Relaxed structures from a DFT study of the gas-phase ligand exchange MoI4 + BH3 → MoHI3 + BH2I

They can include metastable forms and fragments. Learned potentials proposed many of the starting structures.

An intermediate (1 B, 3 H, 4 I and 1 Mo atoms, triplet), relaxed in ωB97X-D3(BJ):
9
pbc="F F F"
Mo -0.589 -0.38 0.479
I 1.937 -1.396 -0.24
I -0.146 -0.507 2.987
I -1.885 -2.306 -0.575
I -2.494 1.364 0.527
B 0.997 0.562 -0.77
H 1.615 1.312 -1.45
H -0.117 0.263 -1.298
H 0.683 1.089 0.34

An intermediate (1 B, 3 H, 4 I and 1 Mo atoms, triplet), relaxed in ωB97X-V:
9
pbc="F F F"
Mo -0.605 -0.377 0.484
I 2.037 -1.383 -0.289
I -0.142 -0.491 3.024
I -1.919 -2.321 -0.601
I -2.501 1.424 0.501
B 1.005 0.54 -0.762
H 1.576 1.331 -1.44
H -0.121 0.224 -1.276
H 0.671 1.054 0.359

An intermediate (1 B, 3 H, 4 I and 1 Mo atoms, triplet), relaxed in ωB97X-D3(BJ):
9
pbc="F F F"
Mo 0.325 0.972 -0.369
I 2.787 0.339 -0.395
I -1.04 0.539 1.802
I -0.853 0.716 -2.607
I 0.457 3.528 -0.153
B -0.506 -1.371 0.599
H 0.142 -0.915 -0.388
H -1.547 -1.812 0.214
H 0.233 -1.996 1.297
